Relaxed point defects in Cd2SnSiP4 (I-4)

Each is one defect in a periodic cell, named by the atoms that it adds and removes. Nearby atoms may have rearranged, and its site needn't be the most stable one. Unless it was free, the lattice is the bulk crystal's, which may come from another functional.

One Si vacancy (Cd16P32Si7Sn8), relaxed in r2SCAN:
63
Lattice="-11.6201 0 0 0 -11.6201 0 17.4302 17.4302 11.0539" pbc="T T T"
Sn -2.971 -2.877 0.002
Cd -0.02 0.007 0.006
Cd -5.857 -11.518 0.064
P -7.425 -7.149 1.464
P -1.605 -7.134 1.478
P -4.209 -4.49 1.496
P 1.585 -4.517 1.46
P -7.419 -1.342 1.454
P -1.621 -1.341 1.471
P 1.61 1.323 1.471
P -4.168 1.352 1.515
Si 2.873 -0.074 2.74
Si -2.913 -5.828 2.784
Si 2.883 -5.848 2.758
Cd -5.824 -2.906 2.763
Cd -0.039 -2.944 2.756
Si -2.852 0.014 2.808
Cd -0.062 2.842 2.768
Cd -5.811 2.911 2.772
P 4.223 -4.546 4.027
P -4.218 -1.311 4.034
P 1.514 -1.324 3.982
P 4.242 1.217 4.017
P -1.582 -4.547 4.082
P -1.475 1.211 4.142
P -4.22 4.482 4.09
P 1.525 4.469 4.053
Cd 2.848 -2.915 5.434
Cd 2.997 2.892 5.397
Sn 5.849 -0.016 5.519
Cd -2.824 2.855 5.53
Sn 5.796 5.799 5.527
Cd -2.837 -2.85 5.556
Sn -0.009 5.782 5.577
Sn 0.423 0.246 5.693
P 4.539 9.971 6.915
P 10.462 10.148 6.907
P 7.11 1.572 7.008
P 4.456 4.22 7.015
P 1.296 7.395 7.005
P 7.123 7.378 6.989
P 10.345 4.204 7.111
Si 11.589 8.753 8.243
Cd 8.807 11.61 8.224
Si 5.786 2.889 8.268
P 11.715 2.901 8.308
Cd 2.856 5.807 8.319
Cd 8.703 5.811 8.318
Si 5.821 8.698 8.274
Cd 3.025 11.452 8.326
P 7.143 10.043 9.526
P 4.384 13.246 9.521
P 10.318 13.318 9.545
P 7.094 4.187 9.574
P 12.843 4.274 9.649
P 4.467 7.427 9.568
P 10.277 7.461 9.561
P 12.915 10.043 9.559
Sn 8.683 8.727 11.036
Cd 5.769 11.629 11.003
Cd 11.591 11.667 11.047
Sn 14.518 8.739 11.052
Sn 8.691 14.521 11.051
